Relaxed point defects in MgGeAs2 (I-42d)

Each is one defect in a periodic cell, named by the atoms that it adds and removes. Nearby atoms may have rearranged, and its site needn't be the most stable one. Unless it was free, the lattice is the bulk crystal's, which may come from another functional.

Co in place of one Ge atom (As24CoGe11Mg12, charge +2, atomic moments summing to 0.7 μB), relaxed in r2SCAN:
48
Lattice="-8.9444 2.9815 -5.5499 -2.9815 8.9444 5.5499 2.9815 8.9444 -5.5499" pbc="T T T"
Mg -5.968 8.923 -8.276
Ge -2.987 11.948 -8.298
Mg -5.944 14.897 -8.267
As -7.454 7.312 -6.877
As -7.348 13.119 -6.859
As -4.535 10.698 -6.821
Mg -2.96 8.881 -5.555
Co -5.968 11.883 -5.568
Ge -5.972 5.957 -5.506
Mg -8.954 8.958 -5.49
Mg -2.961 14.892 -5.528
As -4.801 13.299 -4.302
As 1.385 7.438 -4.188
As -1.314 10.405 -4.185
As -7.115 10.528 -4.231
As -7.31 16.398 -4.168
As -7.333 4.459 -4.142
As -4.6 7.447 -4.141
Mg -2.987 11.887 -2.851
Ge 0.039 8.893 -2.77
Mg -8.93 11.921 -2.819
Ge -6.001 14.864 -2.77
Mg -2.966 5.956 -2.727
Ge -5.905 8.94 -2.733
As -1.469 1.633 -1.398
As -7.447 7.623 -1.36
As -1.469 7.612 -1.35
As -10.405 10.276 -1.418
As -4.454 10.317 -1.359
As -7.474 13.543 -1.36
As -1.525 13.55 -1.445
As -4.453 16.2 -1.424
As -4.466 4.309 -1.339
Mg 0.023 11.932 -0.051
Ge -2.942 2.957 0.005
Ge -8.937 8.965 0.023
Ge -2.953 8.965 0.024
Mg -11.9 11.915 -0.034
Mg -5.969 11.92 0.046
Ge -2.977 14.871 0.024
As -1.624 4.445 1.436
As -4.31 7.464 1.387
As -7.613 10.434 1.439
As -1.605 10.472 1.381
As -4.328 13.417 1.419
Ge -2.98 5.955 2.769
Mg -5.948 8.937 2.778
Ge -2.962 11.941 2.795

Fe in place of one Ge atom (As24FeGe11Mg12, charge -2, atomic moments summing to 3.5 μB), loosely relaxed in r2SCAN:
48
Lattice="-8.9444 2.9815 -5.5499 -2.9815 8.9444 5.5499 2.9815 8.9444 -5.5499" pbc="T T T"
Mg -5.957 11.913 -11.063
Mg -5.923 8.999 -8.269
Ge -2.962 11.854 -8.339
Mg -6.023 14.842 -8.244
As -7.462 7.316 -6.927
As -4.477 10.651 -6.917
As -7.487 13.214 -6.862
Mg -3.068 8.967 -5.59
Fe -5.972 11.916 -5.554
Ge -0.015 11.928 -5.551
Mg -8.918 14.924 -5.579
Ge -5.982 5.942 -5.546
Mg -8.946 8.976 -5.511
Mg -2.981 14.837 -5.474
Ge -5.942 17.86 -5.539
As -4.631 7.429 -4.157
As -7.246 10.411 -4.214
As -1.406 10.446 -4.204
As -4.699 13.404 -4.2
As -7.306 4.463 -4.127
As 1.325 7.474 -4.114
As -7.32 16.421 -4.133
Mg -2.978 5.957 -2.79
Ge -6.035 8.9 -2.787
Ge -0.031 9.025 -2.765
Mg -8.889 11.861 -2.844
Mg -3.033 11.984 -2.838
Ge -5.921 14.917 -2.785
Mg -2.983 17.887 -2.771
As -1.481 1.633 -1.374
As -4.462 4.321 -1.406
As -1.499 7.599 -1.402
As -10.412 10.29 -1.368
As -4.464 10.251 -1.442
As -7.469 13.578 -1.42
As -1.502 13.573 -1.386
As -7.448 7.525 -1.335
As -4.486 16.288 -1.343
Mg -5.938 11.929 -0.091
Ge -2.983 8.949 -0.017
Ge -2.973 14.94 0.009
As -7.532 10.436 1.329
As -1.625 4.46 1.4
As -4.316 7.451 1.395
As -1.616 10.432 1.383
As -4.322 13.406 1.366
Ge -2.967 5.963 2.783
Ge -2.971 11.918 2.767

Fe in place of one Ge atom (As24FeGe11Mg12, atomic moments summing to 3.5 μB), relaxed in r2SCAN:
48
Lattice="-8.9444 2.9815 -5.5499 -2.9815 8.9444 5.5499 2.9815 8.9444 -5.5499" pbc="T T T"
Mg -5.988 8.947 -8.33
Ge -2.988 11.928 -8.321
Mg -5.977 14.917 -8.317
As -4.545 10.636 -6.954
As -7.4 13.2 -6.964
As -7.456 7.309 -6.926
Ge -5.969 5.943 -5.562
Mg -8.909 14.901 -5.577
Mg -8.953 8.946 -5.525
Mg -3.055 8.974 -5.528
Fe -5.981 11.917 -5.521
Mg -2.969 14.876 -5.463
As -7.312 4.474 -4.156
As 1.327 7.461 -4.175
As -7.213 10.358 -4.209
As -1.375 10.456 -4.177
As -4.706 13.435 -4.182
As -7.299 16.398 -4.154
As -4.643 7.435 -4.147
Mg -8.883 11.882 -2.859
Mg -2.973 5.946 -2.781
Ge -0.018 8.958 -2.788
Mg -3.032 11.966 -2.817
Ge 0.006 14.91 -2.758
Mg -2.988 17.894 -2.772
Ge -5.994 8.894 -2.72
Ge -5.952 14.927 -2.738
As -1.484 1.63 -1.396
As -4.476 4.336 -1.374
As -1.492 7.593 -1.396
As -10.406 10.31 -1.401
As -4.468 10.278 -1.4
As -7.458 13.546 -1.404
As -1.5 13.553 -1.398
As -7.454 7.543 -1.319
As -4.489 16.297 -1.345
Ge -2.983 2.973 -0.012
Ge -8.947 8.949 0
Ge -2.977 8.947 -0.013
Mg -11.919 11.923 -0.006
Mg -5.959 11.924 -0.014
Ge -2.988 14.91 -0.006
As -1.656 4.478 1.386
As -4.302 7.466 1.407
As -7.6 10.44 1.388
As -1.611 10.427 1.366
As -4.307 13.399 1.386
Ge -2.956 11.909 2.771

Fe in place of one Ge atom (As24FeGe11Mg12, charge +2, atomic moments summing to 2.2 μB), relaxed in r2SCAN:
48
Lattice="-8.9444 2.9815 -5.5499 -2.9815 8.9444 5.5499 2.9815 8.9444 -5.5499" pbc="T T T"
Mg -5.991 8.948 -8.301
Mg -5.953 14.905 -8.3
As -7.448 7.32 -6.897
As -4.515 10.657 -6.866
As -7.416 13.173 -6.919
Fe -5.981 11.91 -5.573
Ge -5.984 5.943 -5.537
Mg -2.985 8.898 -5.54
As 1.344 7.432 -4.197
As -1.339 10.42 -4.191
As -7.153 10.467 -4.214
As -4.78 13.371 -4.234
As -7.32 16.414 -4.182
As -7.321 4.454 -4.139
As -4.625 7.43 -4.15
Ge -5.949 3.007 -2.759
Mg -2.972 5.941 -2.753
Ge -0.006 8.893 -2.794
Mg -8.941 11.939 -2.839
Mg -2.999 11.898 -2.849
Ge -0.005 14.908 -2.778
Ge -5.907 8.911 -2.714
Ge -6.032 14.924 -2.747
As -1.532 13.551 -1.455
As -1.473 1.626 -1.397
As -7.47 7.607 -1.364
As -1.495 7.602 -1.375
As -10.42 10.311 -1.427
As -4.467 10.321 -1.371
As -7.477 13.533 -1.376
As -4.474 16.24 -1.417
As -4.47 4.319 -1.343
Ge -2.951 2.953 -0.005
Mg -5.938 5.965 0.018
Mg -0.027 5.961 0.026
Ge -8.958 8.984 -0.004
Ge -2.97 8.969 -0.002
Mg -5.971 11.935 0.035
Mg -0.012 11.957 -0.042
Ge -2.998 14.881 -0.014
As -1.648 4.459 1.416
As -4.305 7.474 1.386
As -7.619 10.434 1.418
As -1.625 10.465 1.364
As -4.31 13.411 1.408
Mg -5.956 8.951 2.771
Ge -2.966 11.931 2.794
Mg -2.976 8.939 5.532

Fe in place of one Ge atom (As24FeGe11Mg12, charge -4, atomic moments summing to 3.3 μB), loosely relaxed in r2SCAN:
48
Lattice="-8.9444 2.9815 -5.5499 -2.9815 8.9444 5.5499 2.9815 8.9444 -5.5499" pbc="T T T"
Mg -5.949 11.895 -11.045
Mg -5.904 9.005 -8.306
Ge -2.962 11.803 -8.329
Mg -6.035 14.837 -8.282
As -7.434 7.354 -6.939
As -4.496 10.634 -6.912
As -7.471 13.243 -6.864
Ge -5.982 5.95 -5.559
Mg -3.066 8.983 -5.599
Fe -5.971 11.944 -5.556
Ge -0.015 11.891 -5.564
Mg -8.946 8.975 -5.515
Mg -8.914 14.872 -5.518
Mg -2.964 14.877 -5.473
As -7.272 10.436 -4.238
As -1.434 10.458 -4.188
As -4.664 13.431 -4.226
As -7.288 4.449 -4.119
As -4.646 7.452 -4.148
As 1.302 7.476 -4.105
As -7.281 16.404 -4.137
Mg -3.005 5.978 -2.756
Ge -6.078 8.935 -2.805
Ge -0.027 9.061 -2.75
Mg -8.894 11.838 -2.808
Mg -3.042 12.025 -2.833
Ge -5.861 14.922 -2.786
Ge -0.028 14.827 -2.733
As -4.487 10.315 -1.504
As -1.486 1.577 -1.376
As -4.474 4.306 -1.398
As -7.461 7.502 -1.361
As -1.497 7.614 -1.4
As -10.416 10.272 -1.352
As -7.456 13.599 -1.441
As -1.55 13.467 -1.258
As -4.46 16.329 -1.34
Mg -5.93 11.962 -0.111
Ge -8.907 8.911 -0.006
Ge -3.003 9 -0.049
Ge -3.002 14.917 0.032
As -1.617 4.434 1.349
As -7.498 10.436 1.308
As -4.262 7.456 1.362
As -1.612 10.403 1.425
As -4.372 13.429 1.405
Mg -5.93 8.918 2.721
Ge -2.967 11.915 2.787

Fe in place of one Ge atom (As24FeGe11Mg12, charge -3, atomic moments summing to 2.8 μB), loosely relaxed in r2SCAN:
48
Lattice="-8.9444 2.9815 -5.5499 -2.9815 8.9444 5.5499 2.9815 8.9444 -5.5499" pbc="T T T"
Mg -5.958 11.912 -11.051
Mg -5.909 9.008 -8.286
Ge -2.983 11.82 -8.331
Mg -6.029 14.823 -8.243
As -7.472 7.346 -6.938
As -4.508 10.651 -6.894
As -7.464 13.21 -6.831
Ge -5.994 5.957 -5.552
Mg -3.076 8.978 -5.604
Mg -8.904 14.919 -5.581
Mg -8.946 8.988 -5.502
Fe -5.975 11.927 -5.545
Ge -0.034 11.926 -5.549
Mg -2.981 14.83 -5.466
Ge -5.934 17.848 -5.539
As -4.639 7.446 -4.158
As -7.25 10.439 -4.235
As -1.43 10.453 -4.197
As -4.686 13.379 -4.215
As -7.304 4.46 -4.125
As 1.323 7.477 -4.114
As -7.304 16.408 -4.127
Mg -2.986 5.963 -2.8
Ge -6.061 8.915 -2.792
Ge -0.016 9.052 -2.76
Mg -8.881 11.864 -2.837
Mg -3.04 11.987 -2.823
Ge -5.886 14.897 -2.788
Ge 0.017 14.896 -2.767
Mg -2.978 17.886 -2.771
As -1.483 1.635 -1.369
As -4.471 4.317 -1.42
As -1.492 7.6 -1.412
As -4.465 10.241 -1.439
As -10.412 10.286 -1.362
As -7.47 13.593 -1.42
As -1.494 13.56 -1.38
As -7.452 7.505 -1.338
As -4.48 16.297 -1.339
Mg -5.942 11.93 -0.111
Ge -2.971 8.946 -0.016
Ge -2.967 14.939 0.006
As -7.52 10.431 1.32
As -1.622 4.452 1.396
As -4.312 7.448 1.397
As -1.607 10.439 1.388
As -4.332 13.4 1.356
Ge -2.973 11.925 2.767

Fe in place of one Ge atom (As24FeGe11Mg12, charge -1, atomic moments summing to 4.1 μB), relaxed in r2SCAN:
48
Lattice="-8.9444 2.9815 -5.5499 -2.9815 8.9444 5.5499 2.9815 8.9444 -5.5499" pbc="T T T"
Mg -5.957 11.913 -11.081
Mg -5.939 8.988 -8.268
Mg -6.007 14.855 -8.256
As -7.459 7.302 -6.926
As -4.465 10.65 -6.916
As -7.498 13.218 -6.887
Mg -3.043 8.956 -5.577
Fe -5.977 11.919 -5.552
Ge -5.976 5.938 -5.548
Mg -8.952 8.952 -5.521
Ge -0.002 11.924 -5.546
Mg -2.973 14.862 -5.487
Ge -5.949 17.88 -5.543
As -4.618 7.422 -4.161
As -7.244 10.392 -4.207
As -1.393 10.446 -4.193
As -4.698 13.424 -4.191
As -7.312 4.46 -4.134
As 1.334 7.469 -4.127
As -7.326 16.427 -4.147
Ge -5.939 2.948 -2.787
Mg -2.971 5.949 -2.783
Ge -5.999 8.89 -2.781
Ge -0.039 8.988 -2.774
Mg -8.898 11.872 -2.849
Mg -3.027 11.972 -2.829
Ge -5.952 14.93 -2.781
Mg -2.982 17.89 -2.766
As -1.479 1.636 -1.378
As -4.459 4.322 -1.388
As -1.502 7.597 -1.389
As -10.412 10.291 -1.384
As -4.471 10.257 -1.428
As -7.467 13.567 -1.418
As -1.508 13.581 -1.399
As -4.483 16.271 -1.356
As -7.45 7.551 -1.345
Mg -5.949 11.927 -0.063
Ge -2.985 8.95 -0.01
Mg 0.008 11.951 -0.032
Ge -2.977 14.927 0.014
As -1.625 4.458 1.407
As -4.32 7.459 1.398
As -7.554 10.44 1.358
As -1.615 10.434 1.375
As -4.324 13.401 1.372
Ge -2.97 5.966 2.774
Ge -2.97 11.915 2.763

Fe in place of one Ge atom (As24FeGe11Mg12, charge +1, atomic moments summing to 2.9 μB), relaxed in r2SCAN:
48
Lattice="-8.9444 2.9815 -5.5499 -2.9815 8.9444 5.5499 2.9815 8.9444 -5.5499" pbc="T T T"
Mg -5.985 8.942 -8.306
Ge -2.983 11.938 -8.278
Mg -5.938 14.903 -8.284
As -7.448 7.295 -6.921
As -4.545 10.621 -6.879
As -7.404 13.186 -6.911
Ge -5.967 5.927 -5.559
Mg -3.007 8.936 -5.506
Fe -5.966 11.933 -5.502
Ge 0.025 11.894 -5.544
As -7.209 10.356 -4.269
As -4.62 7.407 -4.153
As 1.352 7.446 -4.183
As -1.338 10.433 -4.156
As -4.72 13.475 -4.233
As -7.3 16.434 -4.181
As -7.306 4.456 -4.134
Mg -8.874 11.932 -2.898
Mg -3.012 11.955 -2.857
Mg -2.966 5.923 -2.769
Ge -5.928 8.906 -2.752
Ge 0.006 8.905 -2.768
Ge -5.972 14.964 -2.752
As -1.466 1.622 -1.392
As -1.497 7.578 -1.388
As -10.38 10.334 -1.439
As -4.466 10.316 -1.407
As -7.442 13.546 -1.412
As -1.513 13.577 -1.441
As -4.475 16.296 -1.369
As -4.458 4.323 -1.339
As -7.443 7.596 -1.346
Mg -0.032 5.916 0.016
Ge -8.935 8.991 -0.008
Ge -2.96 8.972 -0.031
Mg -11.9 11.92 -0.014
Mg -5.961 11.937 0.011
Mg 0.011 11.969 -0.041
Ge -2.988 14.91 -0.013
Mg -5.905 5.978 0.061
As -1.608 10.457 1.345
As -1.647 4.447 1.429
As -4.278 7.496 1.39
As -7.605 10.449 1.421
As -4.295 13.405 1.39
Ge -2.963 5.985 2.778
Mg -5.951 8.955 2.776
Ge -2.955 11.912 2.773

Mn in place of one Ge atom (As24Ge11Mg12Mn, charge +3, atomic moments summing to 3.5 μB), relaxed in r2SCAN:
48
Lattice="-8.9444 2.9815 -5.5499 -2.9815 8.9444 5.5499 2.9815 8.9444 -5.5499" pbc="T T T"
Mg -5.966 8.974 -8.301
Mg -5.955 14.884 -8.281
As -7.448 7.339 -6.912
As -4.471 10.64 -6.917
As -7.456 13.209 -6.923
Mg -3.02 8.913 -5.564
Mn -5.987 11.903 -5.575
Ge -5.982 5.953 -5.54
Mg -8.965 8.947 -5.5
Ge -0.01 11.926 -5.512
Mg -2.97 14.901 -5.536
Mg -8.936 20.859 -5.543
As -7.305 4.461 -4.152
As -4.623 7.419 -4.159
As 1.315 7.456 -4.176
As -7.2 10.423 -4.171
As -1.365 10.395 -4.193
As -4.742 13.41 -4.227
As -7.319 16.428 -4.169
Mg -3.034 11.932 -2.862
Ge -5.937 2.999 -2.758
Mg -2.962 5.959 -2.774
Ge -0.036 8.932 -2.756
Mg -8.938 11.896 -2.837
Ge -6.012 14.916 -2.76
Ge -5.93 8.906 -2.741
Ge 0.005 14.893 -2.737
As -1.51 1.637 -1.388
As -4.442 4.333 -1.372
As -7.454 7.593 -1.364
As -1.497 7.582 -1.362
As -10.423 10.301 -1.393
As -4.435 10.273 -1.403
As -1.536 13.531 -1.441
As -7.506 13.557 -1.413
As -4.47 16.249 -1.423
Ge -8.934 8.96 0.008
Ge -2.97 8.96 0.026
Mg -5.938 11.936 -0.046
Mg -0.002 11.958 -0.023
Ge -2.985 14.892 -0.006
As -1.637 4.451 1.431
As -4.29 7.431 1.399
As -7.593 10.477 1.363
As -1.629 10.47 1.386
As -4.315 13.393 1.376
Mg -5.955 8.949 2.75
Ge -2.964 11.931 2.819

Mn in place of one Ge atom (As24Ge11Mg12Mn, charge +1, atomic moments summing to 2.4 μB), relaxed in r2SCAN:
48
Lattice="-8.9444 2.9815 -5.5499 -2.9815 8.9444 5.5499 2.9815 8.9444 -5.5499" pbc="T T T"
Mg -5.982 8.957 -8.304
Mg -5.959 14.899 -8.3
As -7.454 7.321 -6.908
As -4.476 10.626 -6.912
As -7.454 13.21 -6.935
Mn -5.984 11.903 -5.573
Ge -5.98 5.949 -5.547
Mg -3.001 8.913 -5.54
Mg -2.961 14.896 -5.522
As 1.333 7.443 -4.181
As -7.216 10.43 -4.169
As -1.352 10.427 -4.193
As -4.737 13.402 -4.203
As -7.314 16.416 -4.171
As -7.307 4.459 -4.14
As -4.632 7.432 -4.146
Ge -5.939 2.989 -2.768
Mg -2.973 5.945 -2.768
Ge -0.02 8.921 -2.791
Mg -8.938 11.93 -2.823
Mg -3.007 11.914 -2.84
Ge -6.01 14.923 -2.751
Ge 0.001 14.903 -2.768
Ge -5.936 8.913 -2.724
As -1.477 1.623 -1.393
As -4.463 4.327 -1.359
As -7.461 7.586 -1.354
As -1.497 7.594 -1.382
As -10.425 10.309 -1.406
As -4.463 10.304 -1.382
As -7.473 13.544 -1.382
As -1.523 13.547 -1.435
As -4.478 16.256 -1.402
Ge -2.962 2.961 -0.009
Mg -0.018 5.966 0.024
Ge -8.95 8.97 -0.006
Ge -2.973 8.959 -0.007
Mg -11.922 11.922 0
Mg -5.959 11.935 0.004
Mg -0.009 11.951 -0.027
Ge -2.993 14.893 -0.016
As -1.644 4.461 1.408
As -4.301 7.463 1.393
As -7.598 10.439 1.389
As -1.63 10.452 1.373
As -4.309 13.409 1.397
Mg -5.958 8.949 2.766
Ge -2.968 11.926 2.789

Mn in place of one Ge atom (As24Ge11Mg12Mn, charge -1, atomic moments summing to 3.7 μB), relaxed in r2SCAN:
48
Lattice="-8.9444 2.9815 -5.5499 -2.9815 8.9444 5.5499 2.9815 8.9444 -5.5499" pbc="T T T"
Mg -5.964 11.921 -11.08
Mg -5.975 8.947 -8.353
As -4.521 10.615 -7.022
As -7.432 13.242 -7.008
As -7.459 7.318 -6.935
Ge -5.963 5.948 -5.574
Ge -0.023 11.925 -5.565
Mg -8.888 14.876 -5.565
Mg -8.945 8.954 -5.517
Mg -3.09 9.005 -5.541
Mn -5.969 11.93 -5.531
Ge -5.957 17.867 -5.55
Mg -2.966 14.863 -5.444
As -7.3 4.478 -4.165
As 1.307 7.471 -4.155
As -7.256 10.331 -4.168
As -1.408 10.469 -4.182
As -4.648 7.438 -4.147
As -4.646 13.464 -4.121
As -7.289 16.384 -4.144
Ge -5.956 2.958 -2.805
Mg -8.971 5.974 -2.789
Mg -2.975 5.951 -2.791
Ge -0.039 8.994 -2.794
Mg -8.882 11.853 -2.836
Mg -3.026 11.985 -2.78
Mg -2.992 17.889 -2.767
Ge -6.027 8.88 -2.727
Ge -5.911 14.936 -2.734
Ge 0.007 14.905 -2.746
As -1.49 1.628 -1.384
As -4.482 4.335 -1.396
As -1.488 7.592 -1.4
As -10.418 10.302 -1.37
As -4.468 10.255 -1.413
As -7.453 13.564 -1.419
As -1.481 13.551 -1.355
As -7.451 7.509 -1.312
As -4.497 16.322 -1.309
Mg -5.946 11.926 -0.055
Ge -2.977 8.94 -0.015
Ge -2.987 14.923 -0.003
As -1.666 4.489 1.368
As -4.3 7.463 1.415
As -7.569 10.436 1.35
As -1.611 10.415 1.381
As -4.308 13.395 1.379
Ge -2.959 11.904 2.773

Mn in place of one Ge atom (As24Ge11Mg12Mn, charge -3, atomic moments summing to 3.9 μB), relaxed in r2SCAN:
48
Lattice="-8.9444 2.9815 -5.5499 -2.9815 8.9444 5.5499 2.9815 8.9444 -5.5499" pbc="T T T"
Mg -5.97 11.942 -11.056
Ge -2.962 11.805 -8.359
Mg -5.905 9.024 -8.316
Mg -6.026 14.852 -8.305
As -7.454 7.35 -6.997
As -4.46 10.594 -6.917
As -7.525 13.296 -6.927
Ge -6.021 5.953 -5.569
Mg -3.078 8.967 -5.569
Mg -8.911 14.927 -5.561
Mg -8.94 8.96 -5.529
Mn -5.994 11.93 -5.542
Ge -0.037 11.913 -5.543
Mg -2.966 14.82 -5.47
As -4.652 7.412 -4.169
As -1.463 10.461 -4.188
As -7.306 4.477 -4.137
As 1.301 7.505 -4.112
As -7.314 10.359 -4.137
As -4.644 13.461 -4.11
As -7.287 16.413 -4.136
Mg -2.991 5.942 -2.795
Ge -6.045 8.871 -2.767
Ge -0.061 9.064 -2.769
Mg -8.905 11.855 -2.796
Mg -3.019 12.005 -2.79
Ge -5.897 14.947 -2.747
As -4.451 10.25 -1.451
As -1.495 1.634 -1.383
As -4.466 4.302 -1.413
As -1.495 7.592 -1.414
As -7.473 13.588 -1.408
As -1.478 13.573 -1.351
As -7.451 7.468 -1.337
As -10.427 10.298 -1.33
As -4.47 16.327 -1.308
Mg -5.926 11.927 -0.107
Ge -8.894 8.904 -0.006
Ge -2.981 8.937 -0.027
Ge -2.962 14.944 0.008
As -7.477 10.407 1.293
As -1.632 4.476 1.373
As -4.3 7.439 1.4
As -1.6 10.413 1.368
As -4.313 13.406 1.358
Ge -2.952 5.95 2.786
Mg -5.949 8.936 2.766
Ge -2.969 11.897 2.751

Mn in place of one Ge atom (As24Ge11Mg12Mn, charge -2, atomic moments summing to 4.4 μB), loosely relaxed in r2SCAN:
48
Lattice="-8.9444 2.9815 -5.5499 -2.9815 8.9444 5.5499 2.9815 8.9444 -5.5499" pbc="T T T"
Mg -5.967 11.915 -11.041
Ge -2.935 11.844 -8.355
Mg -5.917 8.99 -8.321
Mg -6.028 14.848 -8.289
As -4.434 10.599 -6.998
As -7.455 7.328 -6.948
As -7.546 13.284 -6.933
Ge -5.979 5.94 -5.574
Mg -3.074 8.986 -5.582
Ge -0.032 11.925 -5.554
Mg -8.927 14.918 -5.561
Mg -8.949 8.958 -5.521
Mn -5.965 11.935 -5.548
Mg -2.971 14.843 -5.457
As -4.649 7.432 -4.166
As -1.432 10.461 -4.198
As -7.287 16.4 -4.151
As -7.279 4.454 -4.135
As 1.296 7.484 -4.108
As -7.3 10.345 -4.15
As -4.624 13.458 -4.098
Mg -2.982 5.954 -2.806
Ge -6.045 8.874 -2.764
Ge -0.061 9.04 -2.771
Mg -8.902 11.856 -2.83
Mg -3.007 11.993 -2.776
Ge -5.896 14.944 -2.757
Mg -2.982 17.887 -2.775
Ge 0.021 14.903 -2.747
As -1.489 1.624 -1.365
As -4.466 4.328 -1.411
As -1.5 7.589 -1.408
As -4.466 10.241 -1.442
As -7.459 13.579 -1.437
As -7.453 7.489 -1.332
As -10.426 10.306 -1.349
As -1.481 13.577 -1.347
As -4.485 16.322 -1.315
Mg -5.93 11.934 -0.11
Ge -8.921 8.914 -0.011
Ge -2.987 8.933 -0.022
Ge -2.977 14.946 0.001
As -7.52 10.434 1.303
As -1.646 4.47 1.377
As -4.302 7.448 1.41
As -1.631 10.422 1.384
As -4.312 13.4 1.362
Ge -2.974 11.907 2.777

Mn in place of one Ge atom (As24Ge11Mg12Mn, atomic moments summing to 3.1 μB), relaxed in r2SCAN:
48
Lattice="-8.9444 2.9815 -5.5499 -2.9815 8.9444 5.5499 2.9815 8.9444 -5.5499" pbc="T T T"
Mg -5.982 8.955 -8.306
Ge -2.98 11.914 -8.291
Mg -5.959 14.885 -8.285
As -7.459 7.295 -6.931
As -4.516 10.604 -6.915
As -7.445 13.215 -6.923
Ge -5.972 5.924 -5.57
Mg -3.04 8.95 -5.511
Mn -5.975 11.931 -5.478
Ge -0.004 11.895 -5.548
Mg -8.934 20.86 -5.542
As -4.644 7.409 -4.152
As 1.328 7.454 -4.161
As -7.286 10.307 -4.241
As -1.371 10.436 -4.16
As -4.665 13.519 -4.21
As -7.304 16.43 -4.165
As -7.301 4.454 -4.137
Mg -8.887 11.901 -2.884
Mg -2.979 5.931 -2.785
Ge -5.987 8.896 -2.761
Ge -0.02 8.939 -2.765
Mg -3.032 11.97 -2.848
Ge -5.95 14.963 -2.757
Mg -2.985 17.893 -2.771
As -1.48 1.616 -1.385
As -4.462 4.327 -1.358
As -1.507 7.575 -1.393
As -10.401 10.322 -1.411
As -4.48 10.294 -1.425
As -7.448 13.552 -1.428
As -1.513 13.568 -1.416
As -7.45 7.562 -1.334
As -4.489 16.306 -1.342
Mg -0.055 5.902 0.013
Ge -8.937 8.967 -0.007
Ge -2.975 8.964 -0.036
Mg -5.963 11.93 -0.021
Mg 0.014 11.955 -0.026
Ge -2.991 14.915 -0.007
Mg -5.9 5.98 0.067
As -1.663 4.435 1.422
As -4.281 7.492 1.404
As -7.595 10.447 1.394
As -1.62 10.442 1.352
As -4.308 13.398 1.383
Ge -2.97 5.973 2.787
Ge -2.967 11.903 2.77

Mn in place of one Ge atom (As24Ge11Mg12Mn, charge +2, atomic moments summing to 1.9 μB), loosely relaxed in r2SCAN:
48
Lattice="-8.9444 2.9815 -5.5499 -2.9815 8.9444 5.5499 2.9815 8.9444 -5.5499" pbc="T T T"
Mg -5.984 8.949 -8.291
Mg -5.958 14.891 -8.282
As -7.46 7.328 -6.904
As -4.467 10.654 -6.891
As -7.455 13.212 -6.922
Mn -5.988 11.904 -5.567
Ge -5.983 5.954 -5.535
Mg -3.001 8.881 -5.54
Ge 0.017 11.906 -5.548
Mg -2.944 14.905 -5.511
As 1.333 7.472 -4.176
As -7.196 10.421 -4.176
As -1.356 10.419 -4.203
As -4.74 13.408 -4.22
As -7.309 16.433 -4.161
As -7.312 4.461 -4.145
As -4.636 7.43 -4.136
Mg -8.934 11.92 -2.851
Ge -5.935 3.003 -2.765
Mg -2.969 5.947 -2.759
Ge -0.023 8.933 -2.775
Mg -3.007 11.901 -2.846
Ge 0.01 14.903 -2.763
Ge -5.936 8.908 -2.71
Ge -6.003 14.908 -2.748
As -1.49 1.623 -1.389
As -1.488 7.593 -1.371
As -10.41 10.311 -1.416
As -4.458 10.306 -1.384
As -7.49 13.551 -1.39
As -1.535 13.556 -1.445
As -4.464 16.254 -1.409
As -4.459 4.33 -1.347
As -7.461 7.587 -1.34
Mg -0.034 5.954 0.041
Ge -8.938 8.976 0.009
Ge -2.964 8.958 -0.003
Mg -11.906 11.916 -0.013
Mg -5.947 11.936 -0.004
Mg 0.002 11.962 -0.032
Ge -2.977 14.89 0.005
As -1.645 4.447 1.428
As -4.288 7.468 1.396
As -7.591 10.463 1.391
As -1.633 10.479 1.364
As -4.31 13.415 1.399
Mg -5.949 8.944 2.76
Ge -2.97 11.923 2.807
